Relaxed point defects in Mg2TeSe (R3m)

Each is one defect in a periodic cell, named by the atoms that it adds and removes. Nearby atoms may have rearranged, and its site needn't be the most stable one. Unless it was free, the lattice is the bulk crystal's, which may come from another functional.

Ag in place of one Mg atom (AgMg23Se12Te12, atomic moments summing to 0.6 μB), relaxed in HSE06:
48
Lattice="-8.7358 2.5218 -7.1566 -2.1839 -8.8263 -7.1566 -10.9197 1.2609 7.1566" pbc="T T T"
Se -10.915 -6.301 -11.614
Mg -10.936 -3.799 -10.976
Te -4.291 -7.49 -8.236
Te -15.363 -3.778 -8.22
Te -6.581 -3.795 -8.222
Te -10.935 -3.703 -8.187
Te -8.629 0.04 -8.235
Mg -8.775 -5.062 -7.177
Mg -13.129 -5.009 -7.176
Mg -15.274 -1.254 -7.151
Mg -17.53 -5.099 -7.144
Mg -4.389 -5.011 -7.136
Mg -6.532 -1.291 -7.135
Mg -10.851 -1.173 -7.131
Ag -8.776 2.508 -7.072
Se -17.493 -5.051 -4.591
Se -8.755 -5.054 -4.602
Se -13.12 -5.026 -4.61
Se -4.38 -5.035 -4.569
Se -19.673 -1.278 -4.589
Se -15.29 -1.264 -4.587
Se -6.551 -1.274 -4.568
Se -10.911 -1.242 -4.568
Se -13.085 2.521 -4.569
Mg -10.95 -6.324 -3.932
Mg -6.564 -6.303 -3.851
Mg -15.293 -6.293 -3.844
Mg -17.48 -2.528 -3.847
Mg -13.097 -2.511 -3.847
Mg -8.741 -2.532 -3.849
Mg -4.363 -2.518 -3.822
Mg -15.274 1.26 -3.848
Mg -10.893 1.278 -3.803
Mg -6.574 1.257 -3.821
Te -10.989 -6.352 -1.127
Te -8.773 -2.595 -1.06
Te -13.122 -2.502 -1.063
Te -15.273 1.229 -1.063
Te -4.343 -2.503 -1.039
Te -6.5 1.217 -1.032
Te -10.903 1.269 -1.02
Mg -10.998 -3.817 0.014
Mg -13.081 0.008 0.028
Mg -8.719 -0.044 -0.021
Mg -4.267 0.024 0.023
Se -8.728 -0.026 2.545
Se -13.099 0.001 2.591
Mg -10.911 -1.274 3.312

Ag in place of one Mg atom (AgMg23Se12Te12, charge -1), relaxed in HSE06:
48
Lattice="-8.7358 2.5218 -7.1566 -2.1839 -8.8263 -7.1566 -10.9197 1.2609 7.1566" pbc="T T T"
Ag -10.928 -6.303 -14.241
Se -10.921 -6.307 -11.61
Mg -10.916 -3.813 -10.995
Te -4.363 -7.566 -8.227
Te -15.278 -3.786 -8.215
Te -10.926 -3.769 -8.198
Te -6.54 -3.771 -8.216
Te -8.735 0.012 -8.226
Mg -4.371 -5.084 -7.169
Mg -17.505 -5.02 -7.178
Mg -8.729 -5.036 -7.172
Mg -10.882 -1.233 -7.161
Mg -6.59 -1.237 -7.168
Mg -13.096 -5.049 -7.149
Se -13.105 -5.05 -4.585
Se -17.48 -5.046 -4.605
Se -8.723 -5.036 -4.602
Se -4.364 -5.042 -4.588
Se -19.661 -1.273 -4.608
Se -15.294 -1.265 -4.585
Se -10.925 -1.259 -4.581
Se -6.548 -1.257 -4.588
Se -13.105 2.518 -4.58
Mg -15.302 -6.301 -3.806
Mg -10.907 -6.302 -3.812
Mg -6.544 -6.303 -3.844
Mg -17.488 -2.534 -3.839
Mg -13.102 -2.531 -3.836
Mg -8.732 -2.515 -3.844
Mg -4.37 -2.523 -3.83
Mg -15.293 1.264 -3.834
Mg -10.895 1.277 -3.839
Mg -6.574 1.278 -3.837
Te -10.925 -6.314 -1.08
Te -13.106 -2.526 -1.055
Te -8.738 -2.511 -1.058
Te -15.291 1.262 -1.053
Te -4.368 -2.516 -1.045
Te -10.944 1.249 -1.041
Te -6.548 1.253 -1.04
Mg -10.92 -3.831 -0.024
Mg -6.554 -3.781 -0.001
Mg -13.12 -0.011 0.019
Mg -8.74 0.01 0.006
Mg -4.33 0.025 -0.003
Se -13.107 -0.006 2.581
Se -8.741 -0.004 2.57
Mg -10.922 -1.283 3.35

Ag in place of one Mg atom (AgMg23Se12Te12, charge +1), relaxed in HSE06:
48
Lattice="-8.7358 2.5218 -7.1566 -2.1839 -8.8263 -7.1566 -10.9197 1.2609 7.1566" pbc="T T T"
Se -10.947 -6.32 -11.64
Mg -10.962 -3.809 -10.981
Te -4.255 -7.42 -8.225
Te -15.429 -3.775 -8.219
Te -6.612 -3.812 -8.23
Te -10.939 -3.672 -8.195
Te -8.555 0.03 -8.223
Mg -8.809 -5.084 -7.176
Mg -13.162 -4.991 -7.187
Mg -17.578 -5.138 -7.115
Mg -4.416 -4.94 -7.084
Mg -15.285 -1.257 -7.133
Mg -6.487 -1.347 -7.08
Mg -10.863 -1.159 -7.081
Ag -8.8 2.49 -7.095
Se -17.516 -5.059 -4.572
Se -8.785 -5.071 -4.603
Se -13.138 -5.016 -4.623
Se -19.691 -1.292 -4.573
Se -15.298 -1.267 -4.579
Se -4.403 -5.035 -4.538
Se -6.562 -1.294 -4.535
Se -10.916 -1.245 -4.54
Se -13.088 2.518 -4.539
Mg -10.983 -6.341 -4.009
Mg -15.296 -6.288 -3.879
Mg -6.593 -6.305 -3.851
Mg -8.758 -2.556 -3.851
Mg -17.482 -2.528 -3.856
Mg -13.109 -2.51 -3.85
Mg -4.364 -2.52 -3.809
Mg -15.279 1.25 -3.848
Mg -6.595 1.239 -3.822
Mg -10.915 1.264 -3.766
Te -11.08 -6.4 -1.162
Te -8.803 -2.647 -1.063
Te -13.144 -2.499 -1.062
Te -15.285 1.214 -1.06
Te -4.333 -2.499 -1.029
Te -6.466 1.191 -1.035
Te -10.894 1.274 -0.995
Mg -11.055 -3.83 0.041
Mg -8.717 -0.077 -0.028
Mg -13.078 0.013 0.045
Mg -4.252 0.001 0.076
Se -8.729 -0.045 2.536
Se -13.102 0.001 2.61
Mg -10.909 -1.277 3.279
